Relaxed surfaces of KC4O3N2H4I (P21/c)

Miller indices refer to the conventional cell with roughly a = 9.0 Å, b = 8.9 Å, c = 13.7 Å, beta = 128.4°. A slab's termination, or an adsorbate's site, needn't be the most stable one. Unless it was free, the lattice is the bulk crystal's, which may come from another functional.

A (012) slab (48 C, 48 H, 12 I, 12 K, 24 N and 36 O atoms), relaxed in r2SCAN with the first 115 atoms held:
180
Lattice="8.923 0 0 0.3638 21.0134 0 0 0 32.5481" pbc="T T F"
H 8.43 0.076 12.114
H 4.998 2.261 12.173
H 8.204 7.637 12.376
H 2.705 15.076 12.428
N 7.49 0.206 12.508
O 3.503 11.03 12.545
N 5.54 1.484 12.575
H 6.985 4.113 12.703
O 0.523 5.527 12.907
N 7.663 6.918 12.876
O 5.911 8.357 12.942
K 6.406 11.109 12.914
H 3.59 16.515 12.935
C 8.266 5.702 13.134
H 4.151 8.735 13.229
C 6.399 7.274 13.26
C 2.821 10.31 13.257
C 3.059 15.639 13.305
H 1.053 11.513 13.353
C 4.937 0.688 13.531
N 3.211 9.023 13.528
K 7.16 16.714 13.498
C 7.465 20.38 13.521
C 7.338 4.628 13.61
O 1.14 17.004 13.739
O 3.756 0.808 13.792
O 5.167 14.597 13.774
O 8.147 19.415 13.826
N 5.712 6.382 14.038
C 1.585 10.777 13.955
C 3.986 14.717 14.034
C 1.822 16.039 14.044
K 2.127 19.704 14.067
H 7.87 3.892 14.212
C 6.102 5.095 14.308
H 4.772 6.67 14.336
C 2.524 8.131 14.305
C 6.228 20.78 14.26
C 0.657 9.703 14.431
O 3.012 7.048 14.623
H 5.696 19.904 14.63
K 2.517 4.296 14.651
N 1.26 8.487 14.69
O 8.4 9.878 14.658
H 1.938 11.292 14.862
O 5.419 4.375 15.02
N 3.383 13.921 14.99
H 6.218 0.329 15.138
N 1.433 15.199 15.057
H 0.719 7.768 15.19
H 3.924 13.144 15.392
I 0.279 1.666 15.473
C 2.119 14.095 15.484
H 0.493 15.329 15.451
O 7.655 15.407 15.919
I 4.364 17.75 16.011
I 4.923 10.965 16.201
O 1.632 13.309 16.294
I 8.644 6.037 16.739
C 7.167 14.621 16.729
H 8.794 13.387 16.761
H 5.362 15.572 16.82
H 8.568 20.948 17.023
H 2.705 7.373 17.075
O 3.503 3.328 17.193
N 7.854 13.517 17.155
N 5.904 14.795 17.223
H 7.348 17.424 17.35
N 8.027 20.229 17.523
O 5.911 0.655 17.589
K 6.406 3.406 17.561
H 3.59 8.812 17.583
O 0.887 18.838 17.554
C 8.63 19.013 17.782
H 4.151 1.032 17.876
C 2.821 2.608 17.904
C 6.763 20.585 17.907
H 1.053 3.811 18
C 3.059 7.936 17.953
K 7.16 9.012 18.145
N 3.211 1.32 18.175
C 7.465 12.677 18.168
C 5.301 13.999 18.178
C 7.702 17.938 18.257
O 5.167 6.895 18.421
O 1.14 9.301 18.387
O 4.12 14.119 18.439
O 8.147 11.712 18.473
C 1.585 3.075 18.603
C 3.986 7.014 18.682
C 1.822 8.336 18.692
K 2.127 12.001 18.715
N 6.076 19.693 18.685
C 6.228 13.077 18.907
H 8.234 17.203 18.86
C 2.524 0.428 18.953
C 6.465 18.406 18.956
H 5.136 19.981 18.984
C 0.657 2 19.078
N 1.26 0.784 19.337
O 8.4 2.175 19.306
H 5.696 12.201 19.277
K 2.881 17.607 19.299
O 3.376 20.359 19.271
H 1.938 3.589 19.51
N 3.383 6.219 19.637
N 1.433 7.497 19.705
O 5.783 17.686 19.667
H 0.719 0.065 19.837
H 6.582 13.64 19.785
H 3.924 5.441 20.04
C 2.119 6.393 20.131
H 0.493 7.626 20.099
I 0.643 14.977 20.121
O 7.655 7.705 20.566
H 2.467 2.176 7.423
C 2.468 2.368 8.497
O 0.181 3.072 8.505
H 2.868 3.378 8.643
O 4.598 1.36 8.817
C 1.06 2.386 9.004
K 6.44 3.26 8.989
C 3.43 1.416 9.161
N 0.806 1.599 10.088
N 2.935 0.616 10.157
H 8.792 1.681 10.517
H 3.91 20.893 10.57
C 1.666 0.696 10.675
O 7.231 2.01 11.168
I 4.126 4.515 11.185
I 4.966 18.841 11.513
O 1.29 0.001 11.605
C 6.778 1.271 12.051
I 8.585 13.59 12.174
I 4.405 10.05 20.583
O 1.635 5.621 20.955
I 4.749 3.361 21.066
H 8.848 5.715 21.414
C 7.217 6.929 21.419
I 9.086 19.226 21.396
H 5.422 7.884 21.584
H 8.487 13.212 21.747
N 7.921 5.844 21.835
K 6.874 16.671 21.941
N 5.985 7.126 21.986
H 7.391 9.598 22.106
O 3.975 16.664 22.166
N 7.942 12.502 22.256
O 6.199 13.952 22.316
O 0.811 11.13 22.362
C 8.54 11.283 22.532
C 6.668 12.855 22.617
H 1.41 17.09 22.619
H 4.513 14.34 22.753
C 3.211 15.938 22.776
C 7.628 5.059 22.931
C 5.439 6.37 22.998
C 7.622 10.198 22.998
N 3.577 14.64 23.064
O 8.392 4.185 23.281
O 4.284 6.549 23.348
C 1.889 16.391 23.316
K 2.223 4.696 23.399
N 5.961 11.951 23.36
K 2.888 9.562 23.627
C 6.307 10.628 23.565
H 4.995 12.208 23.6
C 6.382 5.426 23.685
H 8.137 9.512 23.684
C 2.795 13.689 23.661
C 0.932 15.306 23.707
O 3.208 12.563 23.908
O 8.663 15.469 23.864
H 5.861 4.525 23.995
N 1.509 14.071 23.965
O 5.554 9.881 24.153
H 2.093 16.984 24.217
H 0.904 13.335 24.301
H 6.737 5.946 24.587
I 0.622 7.464 24.908

A (110) slab (32 C, 32 H, 8 I, 8 K, 16 N and 24 O atoms), relaxed in r2SCAN with the first 62 atoms held:
120
Lattice="12.6707 0 0 -6.0275 12.441 0 0 0 30.3607" pbc="T T F"
O 7.801 2.041 12.316
O 11.256 1.054 12.517
I -3.734 11.902 12.722
K 5.77 0.177 12.783
H 1.162 8.83 13.054
C 10.825 0.258 13.349
H 8.917 0.985 13.299
O 6.473 6.512 13.308
K -3.982 8.37 13.421
I -1.721 5.197 13.588
N 9.514 0.275 13.74
H 6.613 11.84 13.718
H 6.884 3.786 13.841
O 3.007 7.399 13.857
N 0.923 8.292 13.899
O -1.19 9.099 13.874
N 5.612 11.777 13.947
C 6.255 5.731 14.219
H 3.492 9.823 14.168
H 8.196 4.84 14.369
C 1.889 7.443 14.366
C -0.336 8.452 14.446
H 3.216 2.23 14.473
C 2.878 11.775 14.533
C 7.153 4.583 14.551
H 4.371 6.463 14.625
C 5.202 10.809 14.844
O 1.699 11.88 14.831
O 0.633 2.301 14.905
C 3.721 10.6 14.913
N 5.099 5.816 14.953
C 2.922 1.841 15.447
N 1.545 6.625 15.408
O 4.944 0.561 15.53
C 1.441 1.632 15.517
O 6.011 10.14 15.456
H 2.272 5.978 15.736
C 3.765 0.666 15.827
C -0.51 7.858 15.809
C 6.979 3.989 15.915
H 3.428 10.211 15.887
C 4.755 4.998 15.995
H -1.553 7.601 15.992
C 0.389 6.711 16.141
H 3.151 2.618 16.193
N 1.031 0.664 16.414
O 7.833 3.342 16.487
N 5.72 4.149 16.462
O 3.636 5.043 16.504
H -0.241 8.655 16.52
H 0.03 0.601 16.643
N -2.87 12.166 16.62
I 8.364 7.245 16.773
K 10.625 4.072 16.939
C -4.181 12.183 17.011
O 0.17 5.929 17.053
H -2.274 11.456 17.062
H 5.481 3.611 17.306
I 10.377 0.539 17.639
K 0.873 12.264 17.578
O -4.613 11.387 17.844
O -1.158 10.4 18.045
O -0.173 9.853 7.722
H 0.571 7.182 8.075
C -0.272 9.039 8.604
H 1.73 8.345 8.708
C 0.732 7.942 8.849
H 9.346 5.136 8.865
H -2.116 9.687 9.26
N -1.389 9.004 9.43
C 9.271 5.019 9.948
O 7.026 5.856 10.037
O -1.34 3.812 10.134
C 0.65 7.234 10.173
C 7.814 4.985 10.335
C 10.144 3.87 10.382
H 9.687 5.93 10.386
C -1.606 8.156 10.489
O 1.56 6.565 10.627
N -0.564 7.313 10.816
N 9.524 2.869 11.098
N 7.422 3.897 11.085
O -2.661 8.143 11.097
I 2.153 10.296 11.25
H 6.433 3.849 11.375
K 4.172 6.946 11.375
H 10.126 2.147 11.518
C 8.23 2.892 11.539
H -0.716 6.735 11.65
I 4.07 3.538 12.076
K 0.618 2.802 12.173
K 6.026 9.639 18.187
I 2.573 8.903 18.285
H 7.359 5.706 18.711
C -1.587 9.549 18.821
H -3.483 10.294 18.843
K 2.471 5.496 18.986
H 0.21 8.592 18.985
I 4.49 2.145 19.111
O 9.304 4.298 19.264
N -0.779 8.544 19.276
N -2.881 9.572 19.263
N 7.207 5.128 19.545
O 5.084 5.876 19.734
C 8.249 4.285 19.872
H -3.044 6.511 19.975
C -1.171 7.456 20.025
C -3.501 8.571 19.978
C 5.993 5.207 20.188
O 7.983 8.629 20.226
O -0.382 6.585 20.324
C -2.627 7.422 20.413
N 8.032 3.437 20.931
H 8.759 2.754 21.101
C 5.912 4.499 21.511
H -2.703 7.305 21.495
H 4.913 4.096 21.653
C 6.916 3.402 21.757
H 6.072 5.259 22.286
O 6.817 2.588 22.639

A (131) slab (80 C, 80 H, 20 I, 20 K, 40 N and 60 O atoms), relaxed in r2SCAN with the first 184 atoms held:
300
Lattice="16.8827 0 0 -2.6359 20.409 0 0 0 32.0252" pbc="T T F"
K 5.917 2.37 12.159
N 5.009 11.25 12.162
K 1.264 4.02 12.279
N -0.464 15.55 12.276
H 9.164 13.157 12.422
O 8.281 15.462 12.407
H -0.672 16.543 12.436
H 6.466 13.759 12.523
C 4.389 13.955 12.47
H 7.503 17.105 12.558
N 7.197 18.085 12.562
C 9.09 0.366 12.675
O 3.941 15.06 12.701
K 8.243 9.224 12.778
H 10.781 20.012 12.838
O 8.607 1.466 12.852
I 7.834 5.346 12.865
N 0.711 13.649 12.945
O -1.264 18.209 12.881
I 3.31 18.959 12.94
O 4.026 4.423 13.041
C 14.828 8.227 13.011
O 12.672 2.106 13.1
C 14.989 6.742 13.077
C 5.736 11.907 13.122
C 5.616 13.398 13.122
C 0.402 14.964 13.158
H 3.285 6.927 13.309
H 5.046 7.023 13.338
N 9.369 13.677 13.287
C 8.947 14.978 13.321
H 0.834 0.151 13.413
H 14.109 6.377 13.629
H 1.438 13.249 13.554
C 7.572 18.831 13.646
H 15.87 6.473 13.658
N 7.15 20.132 13.681
C 13.539 0.002 13.845
C 13.419 1.492 13.845
C -0.766 18.844 13.809
C 4.166 6.657 13.89
O 15.129 8.977 13.926
O 6.483 11.293 13.867
C 4.327 5.172 13.956
I 13.209 14.85 14.027
N -1.075 20.16 14.022
I 11.321 8.053 14.102
O 10.548 11.933 14.115
H 5.738 13.797 14.129
O 0.901 15.599 14.086
K 10.912 4.176 14.189
C 10.065 13.034 14.292
O 12.578 18.749 14.266
N 9.322 15.723 14.405
H 9.016 16.704 14.409
H 10.053 20.05 14.444
H 9.991 0.243 14.545
H 0.309 17.266 14.531
C 12.13 19.854 14.497
O 8.238 18.346 14.56
K 1.009 9.38 14.688
N 0.101 18.259 14.691
N 14.146 2.15 14.805
K 13.238 11.029 14.808
O 6.009 2.063 14.937
C 2.117 0.555 14.999
H 13.938 3.143 14.965
H 4.256 20.166 14.951
H 4.193 0.359 15.052
H 5.231 3.705 15.087
N 4.925 4.686 15.091
O 1.668 1.66 15.23
C 4.182 7.375 15.204
K 3.335 16.233 15.307
O 13.346 4.81 15.41
H 8.509 6.612 15.367
O 3.699 8.476 15.381
I 2.925 12.356 15.394
N 15.322 0.249 15.474
I 1.038 5.559 15.47
C 9.919 15.237 15.54
O 7.764 9.116 15.629
O -0.883 11.432 15.57
C 10.081 13.752 15.606
C 15.013 1.565 15.687
C 0.827 18.917 15.651
C 0.708 20.407 15.652
N 7.096 0.277 15.816
H -1.624 13.936 15.838
C 6.674 1.578 15.85
H 12.809 7.16 15.942
H 0.138 14.032 15.867
H 13.412 20.258 16.083
C 5.3 5.431 16.175
N 4.878 6.732 16.21
H 9.201 13.386 16.158
H 10.962 13.482 16.187
C 13.844 5.445 16.338
C 8.631 7.011 16.374
C 8.511 8.502 16.374
C -0.742 13.667 16.419
O 1.574 18.303 16.396
C -0.581 12.182 16.485
O 10.221 15.986 16.455
I 10.936 1.45 16.556
O 15.511 2.2 16.615
N 13.535 6.76 16.552
I 6.413 15.063 16.631
O 5.64 18.943 16.644
H 3.465 0.397 16.658
K 6.004 11.185 16.718
O 10.306 5.349 16.795
C 5.157 20.043 16.821
N 7.05 2.324 16.934
H 6.743 3.304 16.938
C 9.857 6.454 17.027
H 7.781 6.65 16.974
H 14.919 3.866 17.06
O 5.965 4.947 17.089
H 5.082 7.252 17.074
N 14.711 4.859 17.22
K 12.983 16.389 17.218
N 9.237 9.159 17.334
K 8.33 18.039 17.337
H 1.984 6.766 17.48
C 14.091 7.565 17.528
O 1.101 9.072 17.466
H 9.03 10.153 17.494
H -0.715 7.369 17.581
H 0.323 10.714 17.616
N 0.016 11.695 17.62
C -0.727 14.384 17.733
K 1.062 2.833 17.836
O 13.643 8.67 17.759
O 8.438 11.819 17.939
H 3.601 13.622 17.896
O -1.21 15.485 17.91
I -1.983 19.365 17.923
N 10.413 7.259 18.003
I 13.012 12.568 17.999
C 7.808 0.352 18.135
C 7.647 1.837 18.069
O 11.092 18.442 18.099
C 15.438 5.517 18.18
C 15.318 7.007 18.181
C 10.104 8.574 18.216
O 2.856 16.125 18.158
N 2.188 7.287 18.345
H 12.987 0.537 18.367
H 14.748 0.632 18.396
C 1.766 8.587 18.379
H 7.9 14.169 18.471
H 11.14 6.859 18.612
H 8.69 0.083 18.716
C 0.392 12.441 18.704
N -0.03 13.742 18.739
H 4.293 20.396 18.687
C 13.868 0.267 18.948
O 16.185 4.903 18.925
C 8.936 12.454 18.867
C 3.722 14.021 18.903
C 3.603 15.511 18.903
O 7.949 2.586 18.984
C 11.393 19.191 19.014
I 6.028 8.46 19.085
O 10.603 9.209 19.144
N 8.627 13.769 19.081
I 4.141 1.663 19.16
O 3.367 5.543 19.173
H 15.44 7.406 19.187
K 1.096 18.195 19.247
O 5.398 12.358 19.324
C 2.884 6.644 19.35
N 2.141 9.333 19.463
H 1.835 10.314 19.467
H 2.873 13.659 19.503
H 10.011 10.875 19.589
O 1.057 11.956 19.618
C 4.949 13.463 19.556
H 0.174 14.262 19.603
K 10.711 2.989 19.747
N 9.803 11.869 19.749
K 6.057 4.639 19.866
N 4.329 16.169 19.863
O 12.317 11.215 7.481
H 4.399 6.149 7.732
H 11.524 13.699 7.908
O 2.938 8.473 8.116
C 12.141 11.755 8.544
H 2.933 5.89 8.645
H 10.27 12.691 8.626
C 3.915 6.36 8.692
C 11.322 13 8.719
C 3.733 7.849 8.793
K 1.322 10.216 9.464
H 13.104 10.285 9.65
N 4.552 8.499 9.684
O 13.718 8.571 9.662
N 12.67 11.218 9.715
C 4.741 5.692 9.766
H 14.43 6.217 9.811
H 4.394 9.502 9.813
K 8.464 15.953 9.794
O 4.815 4.489 9.889
C 11.413 13.711 10.036
O 10.883 14.784 10.242
O 3.643 11.192 10.349
I 8.079 12.019 10.347
H -1.165 13.046 10.274
I 10.155 18.768 10.289
O 6.429 17.826 10.463
N 5.446 6.54 10.597
C 5.327 7.9 10.646
O 14.878 15.507 10.622
N 14.442 6.689 10.705
C 14.115 8.024 10.681
H 9.979 0.025 10.805
H 5.574 20.301 10.772
C 12.718 11.842 10.929
H 3.124 13.54 10.897
N 12.118 13.07 11.032
H 6.081 6.114 11.295
C 4.152 11.826 11.27
C -1.05 13.416 11.29
C -1.228 14.908 11.332
C 6.461 20.06 11.349
C 6.652 18.57 11.396
I 1.326 7.6 11.452
O 5.877 8.567 11.518
N 3.85 13.148 11.478
I 16.454 1.113 11.59
O 15.555 4.941 11.611
O 0.716 11.829 11.593
K 13.166 17.916 11.692
C 15.049 6.029 11.763
N 14.304 8.722 11.846
H 14.032 9.713 11.825
O 13.312 11.351 11.891
C 0.2 12.886 11.922
H 15.001 13.006 11.885
H 12.237 13.557 11.929
H 5.232 10.263 11.996
H 4.106 17.155 20.03
H 13.984 13.861 20.096
H 11.22 14.412 20.14
C 9.138 14.533 20.104
O 12.909 16.068 20.134
H 12.189 17.706 20.2
N 11.917 18.697 20.179
C 13.808 0.981 20.262
K 13.055 9.502 20.334
O 13.302 2.069 20.415
I 12.403 5.896 20.435
O 8.622 15.589 20.432
N 5.488 14.27 20.547
O 3.461 18.851 20.508
C 2.687 8.848 20.629
I 8.012 19.819 20.573
H 5.893 0.895 20.73
C 2.877 7.358 20.676
C 10.567 12.51 20.693
C 10.389 14.002 20.735
C 5.186 15.592 20.755
N 14.103 14.348 20.994
H 6.215 13.878 21.128
C 13.503 15.577 21.097
H 1.995 6.985 21.22
N 14.415 0.32 21.32
H 3.764 7.117 21.253
C 12.106 19.394 21.344
N 6.529 0.469 21.429
O 11.343 11.911 21.404
C 4.012 19.519 21.379
O 2.909 9.592 21.563
I -0.817 8.651 21.736
I 1.259 15.399 21.678
O 5.695 16.227 21.677
O -1.544 12.634 21.783
H 10.503 14.372 21.751
C 14.808 13.707 21.989
O 7.159 2.52 22.136
H 14.427 0.793 22.214
K 0.874 11.466 22.231
H 4.945 17.916 22.212
C 7.233 1.317 22.259
N 13.551 16.2 22.31
N 4.786 18.919 22.341
H 13.117 17.133 22.375
O 12.503 18.847 22.363
K 8.017 17.203 22.561
C 5.605 19.569 23.233
C 8.059 0.65 23.334
C 14.899 14.418 23.306
H 9.041 1.119 23.38
H -0.932 14.727 23.399
C 14.08 15.663 23.481
O 6.401 18.945 23.909
H 14.697 13.719 24.117
H 7.575 0.86 24.293
O 13.904 16.204 24.545
